Relaxed structures: amorphous Ge31Te38S31

A learned potential made each cell by melting and quenching, and DFT then relaxed it at 0 K.

A cell of the glass, with its volume free (31 Ge, 31 S and 38 Te atoms), relaxed in r2SCAN+rVV10:
100
Lattice="14.536 0 0 0 14.536 0 0 0 14.536" pbc="T T T"
Te 10.795 2.898 0.137
S 14.068 0.692 0.186
Ge 8.481 10.87 0.171
S 2.718 13.363 0.425
Te 8.491 6.805 0.491
S 5.509 0.723 0.638
Ge 13.961 6.571 0.586
Te 6.202 9.652 0.615
S 8.184 13.049 0.616
S 14.037 11.585 0.866
Ge 10.598 5.376 1.013
Ge 0.608 13.494 1.141
Te 3.113 6.01 1.152
S 14.195 4.469 1.307
Ge 3.62 0.351 1.777
S 2.236 2.108 1.944
Te 10.307 10.337 1.935
Ge 3.849 3.7 1.991
Te 7.067 5.233 2.302
S 11.33 14.031 2.447
Ge 10.842 1.698 2.472
Te 14.172 8.433 2.495
Ge 9.472 12.772 2.451
Te 4.969 6.96 3.016
S 2.627 10.924 3.035
Te 6.256 10.547 3.188
Te 8.459 2.133 3.294
S 0.562 14.01 3.286
Ge 13.325 4.553 3.392
Ge 2.39 8.665 3.439
Te 11.131 5.963 3.502
S 4.182 14.103 3.801
Te 12.85 2.153 4.09
Ge 1.137 12.034 4.19
S 13.692 11.03 4.44
Te 4.676 3.687 4.505
Te 7.63 8.49 4.517
Te 8.006 12.934 4.589
S 0.423 5.23 4.78
Ge 14.417 7.395 4.956
Ge 3.766 1.308 5.156
Te 8.986 0.784 5.593
S 1.62 8.526 5.655
S 1.643 1.679 5.786
S 2.089 12.447 6.191
S 5.271 11.001 6.389
Te 10.308 4.054 6.548
Te 12.309 7.42 6.525
Ge 13.162 11.811 6.476
S 13.372 14.063 6.586
S 11.067 11.164 6.669
Te 7.961 5.506 6.81
Ge 6.476 9.201 6.759
Ge 1.041 14.298 6.804
S 4.997 0.593 6.939
Te 4.882 7.209 7.273
S 14.093 10.728 8.144
S 13.275 3.558 8.279
Ge 11.969 9.787 8.333
Ge 5.168 12.328 8.339
Te 7.842 12.893 8.288
Ge 13.662 5.769 8.365
S 10.853 0.848 8.488
Te 8.475 9.473 8.466
Ge 9.76 2.788 8.727
Ge 3.974 1.158 8.869
S 7.557 2.366 8.944
Te 4.387 3.796 8.926
Te 1.847 5.358 8.851
Te 8.427 6.81 9.215
Te 1.642 0.102 9.295
S 2.023 8.831 9.473
Ge 4.112 8.141 9.602
Ge 7.58 0.333 9.917
Ge 0.409 3.279 9.884
S 11.438 12.461 10.084
Te 11.739 6.211 10.428
Te 5.246 10.368 10.447
Ge 10.932 0.042 10.554
Ge 2.497 10.751 10.717
Te 5.199 0.204 10.966
Te 10.175 3.996 11.013
S 12.639 1.115 11.551
Ge 4.566 4.281 11.558
S 9.022 0.417 11.66
Te 4.854 6.86 11.75
Te 13.686 4.752 11.957
Ge 11.192 11.487 12.089
S 0.301 12.842 12.082
Te 8.831 10.429 12.176
Te 12.865 9.505 12.281
Te 2.766 2.984 12.929
Te 6.731 3.633 12.88
Te 0.793 6.957 12.861
Ge 13.224 14.079 13.02
Ge 0.168 10.983 13.346
Te 2.407 9.729 13.376
S 11.346 13.058 13.661
S 11.866 6.792 14.342
Ge 4.928 2.77 14.503

A cell of the glass, with its volume free (31 Ge, 31 S and 38 Te atoms), relaxed in r2SCAN+rVV10:
100
Lattice="14.6299 0 0 0 14.6299 0 0 0 14.6299" pbc="T T T"
S 14.128 8.393 0.129
Te 10.585 7.142 0.278
Te 6.735 4.892 0.423
Te 4.586 7.501 0.482
S 7.558 1.026 0.568
Te 10.372 9.885 0.863
Te 2.61 14.533 1.063
Te 10.897 3.114 1.183
Ge 2.385 11.869 1.37
Te 6.215 12.199 1.709
Ge 5.936 2.172 1.834
Te 2.779 4.663 1.772
Ge 14.265 9.039 2.25
Te 10.432 13.239 2.275
Ge 5.016 14.519 2.373
S 13.69 5.557 2.507
Te 14.582 11.637 2.535
Te 13.956 0.896 2.774
Ge 11.303 1.046 2.843
Te 4.254 10.688 2.984
Ge 1.113 6.011 3.283
S 12.299 8.841 3.296
S 1.404 8.249 3.367
Te 6.547 8.704 3.505
S 7.231 2.27 3.78
Ge 12.383 6.663 3.982
Te 10.211 5.306 4.066
Te 8.81 12.895 4.456
S 4.837 5.658 4.573
S 4.959 14.041 4.606
Ge 8.445 7.088 4.915
Ge 1.571 11.374 4.918
S 10.802 1.545 4.973
S 12.609 12.919 5.238
Ge 14.223 14.59 5.173
Ge 5.987 1.28 5.287
S 9.664 8.986 5.259
Ge 5.307 7.653 5.521
S 1.549 13.643 5.453
Te 1.119 4.907 5.655
Ge 10.65 14.106 5.821
S 4.128 2.359 5.963
S 3.354 8.475 6.262
S 0.08 10.252 6.338
Ge 4.981 4.344 6.36
Te 13.276 6.929 6.399
S 7.214 4.273 6.547
S 13.852 1.415 6.833
Ge 11.209 8.567 6.81
S 7.317 0.714 7.051
Ge 13.192 11.607 7.084
Ge 2.466 6.601 7.19
Te 6.233 11.676 7.224
Te 7.087 7.277 7.495
S 11.206 10.744 7.533
S 10.737 14.241 8.033
Ge 7.556 2.697 8.094
S 4.017 5.278 8.145
Ge 12.935 0.125 8.418
S 10.447 7.175 8.478
Ge 6.824 9.593 8.632
S 14.052 12.849 8.731
Te 9.989 3.222 8.816
S 4.236 0.018 9.196
Te 14.526 4.731 9.288
Te 1.059 7.216 9.303
Ge 5.608 12.895 9.454
S 6.104 3.166 9.715
S 8.615 10.087 9.942
Te 4.837 8.849 10.117
Ge 9.721 8.161 10.328
Te 12.779 1.778 10.387
Ge 12.613 9.967 10.472
Ge 5.558 1.18 10.607
Te 2.073 3.351 10.565
Te 7.508 14.094 10.78
Te 3.993 11.365 10.904
Ge 9.659 4.132 11.253
Te 8.058 6.295 11.364
S 0.026 9.818 11.54
Ge 0.475 1.605 11.688
S 11.371 8.426 11.749
S 1.22 14.17 11.672
Te 11.535 12.221 11.909
S 8.683 2.414 12.32
Te 11.872 4.481 12.535
Te 4.257 2.041 12.668
Te 3.371 6.872 12.71
Ge 3.215 14.134 12.892
Te 9.243 11.117 13.389
Ge 11.784 1.901 13.464
Te 5.347 11.919 13.637
Ge 14.618 10.309 13.675
Te 1.717 4.828 13.891
Te 6.577 9.133 13.958
S 2.137 10.846 14.005
Ge 8.137 6.91 14.065
Te 13.121 12.453 14.112
Te 14.421 2.188 14.165
Ge 8.433 2.938 14.528

A cell of the glass, with its volume free (31 Ge, 31 S and 38 Te atoms), relaxed in r2SCAN+rVV10:
100
Lattice="14.6027 0 0 0 14.6027 0 0 0 14.6027" pbc="T T T"
Ge 12.729 11.88 0.144
Te 8.861 5.636 0.337
Te 11.579 1.471 0.463
Te 13.177 4.739 0.477
Te 7.499 1.882 0.835
S 4.896 4.791 0.786
Ge 4.129 12.41 1.121
Ge 6.493 6.369 1.206
S 2.172 11.307 1.291
S 0.448 0.186 1.5
S 8.996 12.796 1.507
Ge 11.575 8.1 1.662
Ge 12.961 14.009 1.741
Te 3.612 0.202 1.992
Ge 9.716 1.639 2.199
Te 5.953 10.79 2.163
Te 13.547 6.545 2.516
Te 12.253 10.596 2.534
Ge 5.799 1.396 2.691
Ge 4.611 4.923 2.999
Ge 9.805 11.425 3.067
S 10.202 3.651 3.171
S 2.728 6.192 3.166
S 6.436 6.174 3.451
S 0.662 9.231 3.476
Ge 2.252 10.822 3.464
Te 8.343 9.314 3.703
S 4.536 2.904 3.897
Te 10.364 7.453 3.88
S 13.044 14.021 4.131
Ge 9.264 0.105 4.18
Te 4.519 9.942 4.374
Te 6.73 14.408 4.482
S 1.958 12.578 4.845
S 9.959 12.698 4.908
Ge 9.57 3.481 5.27
Ge 2.404 6.458 5.358
Ge 14.413 12.808 5.39
Ge 0.384 9.148 5.696
S 7.486 3.573 5.92
S 10.071 1.355 6.007
Te 13.39 3.681 6.239
S 4.127 5.353 6.252
S 13.586 7.552 6.432
S 2.462 8.548 6.376
S 13.797 10.871 6.436
S 1.888 2.452 6.481
Ge 0.316 5.755 6.521
Te 7.199 8.26 6.669
S 6.895 12.112 6.74
Te 11.012 4.973 6.825
S 4.322 14.523 6.754
Te 13.96 14.572 7.225
Ge 7.904 1.655 7.278
Ge 2.847 4.106 7.647
Ge 2.944 1.137 8.021
Te 9.22 9.407 8.041
Ge 5.242 12.913 8.022
Te 10.4 13.45 8.337
S 3.788 11.227 8.403
S 1.35 5.5 8.547
Ge 8.22 11.91 8.577
Te 5.732 6.81 8.655
S 4.066 2.873 9.038
Te 1.207 14.15 9.241
Te 9.239 3.352 9.294
Te 11.97 2.341 10.046
Te 14.498 9.143 10.12
Te 6.495 13.567 10.189
Ge 4.501 10.63 10.455
Te 0.5 2.049 10.635
Ge 6.896 7.682 10.73
S 10.726 10.447 10.753
Ge 10.753 12.752 10.76
S 3.44 8.701 10.911
Te 12.82 6.397 11.182
S 8.923 6.783 11.155
Te 6.931 10.188 11.243
Te 3.822 0.135 11.295
Te 7.611 2.912 11.549
Ge 12.798 10.47 11.546
Te 13.222 13.047 11.557
Ge 1.639 9.391 12.046
Ge 3.665 12.298 12.044
Te 1.621 4.435 12.107
Te 11.713 4.004 12.243
Ge 7.902 5.321 12.536
Te 5.428 6.358 12.514
S 1.615 11.581 12.64
Te 9.139 13.602 12.572
Ge 14.477 6.081 13.211
S 12.794 9.582 13.596
Te 0.447 0.781 13.702
Ge 10.742 8.228 13.727
S 5.115 12.052 13.752
Te 2.331 2.794 14.207
Te 1.406 7.958 14.203
S 9.206 9.902 14.234
Ge 10.192 11.917 14.347
Te 5.629 8.523 14.599

A cell of the glass, with its volume free (31 Ge, 31 S and 38 Te atoms), relaxed in r2SCAN+rVV10:
100
Lattice="14.5731 0 0 0 14.5731 0 0 0 14.5731" pbc="T T T"
Te 5.004 10.809 0.41
S 12.604 2.962 0.499
S 10.043 0.431 0.647
Te 1.266 9.385 0.599
Te 0.945 13.582 0.79
Te 14.344 6.377 0.86
Te 3.787 6.261 1.023
S 9.399 10.469 1.036
Ge 12.013 7.83 1.119
Ge 12.822 13.253 1.107
S 10.644 6.158 1.731
Ge 5.887 3.125 1.759
S 6.734 1.057 2.165
Ge 11.228 9.907 2.25
S 13.051 11.202 2.222
Ge 8.937 1.06 2.508
S 7.209 4.837 2.477
S 6.975 8.269 2.711
Ge 5.7 6.451 2.799
Ge 5.495 9.965 2.804
Te 13.839 4.697 3.085
Te 3.77 3.529 3.201
Te 13.122 0.722 3.255
Te 2.656 0.924 3.325
S 9.755 2.864 3.483
Te 1.743 12.44 3.644
S 3.602 9.284 3.793
S 9.413 13.799 3.771
Te 6.369 12.029 4.1
Te 14.182 8.675 4.276
Te 10.039 9.417 4.493
Te 0.788 6.254 4.8
S 4.946 6.065 4.894
Ge 14.479 13.673 4.865
Ge 11.249 14.46 4.881
Te 10.938 5.632 5.444
Ge 8.771 2.509 5.539
Ge 4.446 8.126 5.508
Ge 12.01 8.087 5.577
S 7.161 1.062 5.652
Ge 2.35 1.332 5.893
Te 12.437 12.379 5.872
S 2.08 3.55 6.251
S 7.961 4.269 6.527
S 6.256 8.944 6.525
Ge 5.814 11.142 6.488
Ge 5.943 2.895 6.635
S 0.535 0.283 6.67
S 4.165 0.346 6.734
Te 10.819 1.555 6.892
Ge 12.641 3.854 6.93
S 2.728 7.932 6.914
S 3.654 11.476 7.08
Te 9.582 11.685 7.359
Ge 10.561 6.186 8.069
Te 12.242 8.219 8.154
Ge 3.119 9.673 8.302
Ge 2.574 4.167 8.405
Te 7.051 12.353 8.409
Te 4.814 5.424 8.549
Ge 4.271 0.801 8.935
S 11.502 4.352 8.908
S 0.783 5.487 8.907
S 6.248 1.881 9.005
Te 0.812 10.426 9.154
Te 12.839 13.987 9.348
Te 8.39 6.849 9.354
Ge 10.711 12.459 9.588
Te 2.267 2.112 9.927
Te 4.895 9.186 10.176
Te 4.185 13.111 10.222
Ge 5.56 3.69 10.471
S 8.999 13.564 10.59
Te 8.091 4.594 10.811
Te 11.782 10.514 10.902
Ge 0.855 5.774 11.133
Ge 1.027 9.218 11.429
S 14.112 7.505 11.611
Te 11.092 1.778 11.654
Ge 3.221 8.224 11.903
Te 7.968 9.903 11.909
Ge 12.751 14.358 11.926
S 2.902 5.983 12.006
S 0.035 3.941 12.194
Te 7.987 12.515 12.547
S 11.336 5.405 12.627
Te 4.163 14.221 12.726
Te 0.528 0.362 12.827
Te 6.517 1.136 12.853
Te 0.965 11.197 13.137
Te 11.745 12.246 13.117
S 11.659 8.573 13.593
Ge 13.124 4.649 13.696
Te 5.281 3.416 13.766
S 8.283 7.097 13.825
Ge 9.476 9.031 13.847
Ge 10.661 2.267 14.112
Ge 9.841 5.604 14.305
Ge 3.655 8.637 14.361
S 8.909 3.596 14.493

A cell of the glass, with its volume free (31 Ge, 31 S and 38 Te atoms), relaxed in r2SCAN+rVV10:
100
Lattice="14.6209 0 0 0 14.6209 0 0 0 14.6209" pbc="T T T"
Te 1.536 1.177 0.126
Ge 7.77 2.06 0.1
Ge 3.865 11.565 0.566
Te 3.674 4.773 0.747
S 8.411 9.618 0.853
S 5.937 12.425 0.865
S 9.138 0.525 0.993
Ge 1.911 8.43 0.968
S 3.935 9.582 1.498
Te 7.442 4.212 1.565
Ge 10.229 10.797 1.552
S 2.468 12.947 1.58
Ge 13.99 10.489 1.737
Te 13.203 12.92 1.899
Te 0.024 6.023 2.048
Te 11.908 8.92 2.093
Te 13.402 3.466 2.155
Te 10.172 4.041 2.256
Ge 9.64 1.559 2.934
S 0.765 10.063 3.459
Ge 2.013 11.931 3.543
Te 9.04 12.201 3.563
Te 4.714 2.532 3.73
S 11.519 0.69 3.8
Te 6.996 8.649 3.815
S 2.366 3.239 4.026
S 7.775 1.024 4.068
Te 5.409 5.234 4.434
Ge 0.035 6.318 4.644
Te 4.221 11.165 4.633
Te 0.763 13.92 4.68
Ge 10.847 13.539 5.076
S 2.105 6.894 5.22
S 14.03 4.271 5.405
S 13.443 7.979 5.406
Ge 8.406 10.231 5.362
Ge 2.998 4.844 5.466
Te 3.164 0.313 5.691
S 10.257 9.02 5.784
Te 5.385 8.082 6.01
Te 12.84 12.127 6.022
Ge 8.2 1.472 6.254
Te 9.154 3.789 6.645
Te 3.888 12.619 6.995
S 6.144 1.065 7.069
Ge 6.661 4.598 7.071
S 1.045 10.085 7.062
Ge 11.141 10.492 7.246
Te 9.893 14.424 7.277
Ge 0.291 3.836 7.437
S 14.516 1.612 7.526
Ge 14.576 8.053 7.516
Te 7.203 11.491 7.487
S 2.493 4.255 7.617
Te 11.487 6.182 7.588
Te 7.162 7.12 7.873
S 12.496 9.182 8.59
Ge 13.176 4.792 8.973
Ge 1.595 10.626 9.131
Te 9.375 10.851 9.132
Ge 6.177 1.382 9.312
S 1.118 12.817 9.387
Ge 13.557 1.455 9.544
Te 4.081 9.995 9.609
Te 5.795 3.925 9.698
S 12.362 14.198 9.777
S 12.063 3.058 9.89
Te 9.951 6.099 9.873
Te 4.148 14.497 9.964
Te 6.257 12.681 10.363
Ge 13.149 10.324 10.496
S 13.855 6.241 10.551
Ge 13.855 12.743 10.6
S 0.574 9.438 10.722
Te 7.979 0.278 10.859
S 0.694 1.509 10.926
Ge 11.899 6.781 11.512
S 3.261 3.446 11.979
Ge 6.837 4.248 12.084
Te 7.097 6.771 12.074
Ge 3.892 9.878 12.224
Te 11.829 9.249 12.422
Te 9.001 2.913 12.512
Te 8.848 12.108 12.561
S 14.192 13.178 12.792
Ge 14.443 0.784 12.863
S 6.116 9.605 12.896
S 3.214 11.815 13.047
Te 3.024 7.562 13.118
S 0.202 4.756 13.286
S 12.46 1.746 13.351
Ge 4.963 3.435 13.457
Ge 1.977 3.545 13.817
Te 11.302 5.665 13.843
Te 5.464 1.008 14.199
Ge 13.034 3.768 14.195
Ge 5.589 7.508 14.226
Ge 7.237 11.113 14.236
S 0.514 9.927 14.531
Te 11.236 12.473 14.466

A cell of the glass, with its volume free (31 Ge, 31 S and 38 Te atoms), relaxed in r2SCAN+rVV10:
100
Lattice="14.6273 0 0 0 14.6273 0 0 0 14.6273" pbc="T T T"
Te 5.122 2.746 0.062
Te 1.875 10.072 0.298
Ge 4.297 9.224 0.37
Ge 9.912 7.739 0.625
Ge 1.201 7.586 1.012
Te 5.619 11.259 1.257
Ge 7.897 10.051 1.444
Te 10.266 14.55 1.352
Te 0.335 4.375 1.495
S 7.681 7.861 1.494
Te 13.233 11.767 1.457
Ge 10.616 11.975 1.454
Te 10.406 5.03 1.595
Te 4.055 6.89 1.714
Te 3.48 3.71 2.054
Te 13.579 8.218 2.3
Ge 12.919 5.716 2.55
Te 2.111 12.624 2.697
Te 9.397 10.867 3.438
Te 5.173 0.577 3.467
Te 7.701 3.522 3.655
Te 12.305 1.954 3.92
Te 1.776 0.355 4.031
S 4.204 9.596 4.249
S 2.427 6.551 4.657
Ge 3.568 11.736 4.669
S 12.731 5.731 4.81
S 9.379 6.969 4.825
Te 12.424 12.574 4.755
Ge 13.91 0.115 4.861
Te 5.871 12.95 4.861
S 1.009 3.487 4.997
Ge 13.44 3.707 5.401
Ge 7.892 5.393 5.379
Te 5.829 2.377 5.46
S 5.84 6.298 5.487
Ge 2.878 8.483 5.669
Te 0.685 9.821 5.96
Ge 2.124 4.996 6.328
S 11.092 9.602 6.531
Ge 9.38 8.169 6.722
S 8.98 12.634 6.687
S 7.483 9.341 6.912
Te 2.208 11.897 6.866
Ge 11.141 13.243 6.927
S 14.492 0.358 7.04
S 8.245 4.127 7.22
Ge 5.982 7.687 7.213
S 10.819 0.779 7.308
S 3.496 1.672 7.516
S 12.891 3.645 7.58
S 3.934 8.395 7.674
Ge 12.841 1.451 7.991
Ge 3.936 3.998 7.958
Te 0.603 6.316 8.013
S 10.08 6.894 8.406
Ge 8.031 13.419 8.539
Ge 11.702 10.199 8.634
S 6.18 12.194 8.604
S 12.254 12.342 8.654
S 7.4 0.94 8.816
Ge 8.299 5.652 8.839
S 6.396 6.729 9.192
S 13.568 9.185 9.325
Ge 3.763 0.919 9.591
Te 1.693 4.379 9.681
Ge 4.989 13.386 10.084
S 1.643 0.415 10.213
S 9.349 13.277 10.345
S 10.418 9.668 10.394
Ge 8.719 0.768 10.642
Te 13.033 1.167 10.573
Te 10.667 2.562 10.58
Te 12.225 5.832 10.742
Te 3.38 11.446 10.725
S 4.624 2.576 10.838
S 8.395 4.585 10.802
Ge 3.022 6.554 10.815
Ge 12.244 8.474 10.998
S 1.115 7.794 11.45
Ge 1.91 13.344 11.665
Te 14.379 12.002 12.014
Ge 10.045 5.514 12.142
Te 6.024 13.26 12.48
Ge 3.137 2.775 12.652
Te 7.498 0.957 12.914
S 3.188 5.297 12.871
S 5.172 8.386 13.047
S 8.962 7.151 13.125
Ge 0.189 7.195 13.368
Te 11.206 14.334 13.43
Te 13.957 4.741 13.541
Te 12.771 8.895 13.465
Te 10.477 3.498 13.775
Ge 4.898 6.351 13.9
Te 2.958 14.252 13.879
Te 6.939 4.806 14.089
Te 9.433 10.836 14.06
Ge 13.564 13.374 14.055
Te 0.478 0.78 14.445
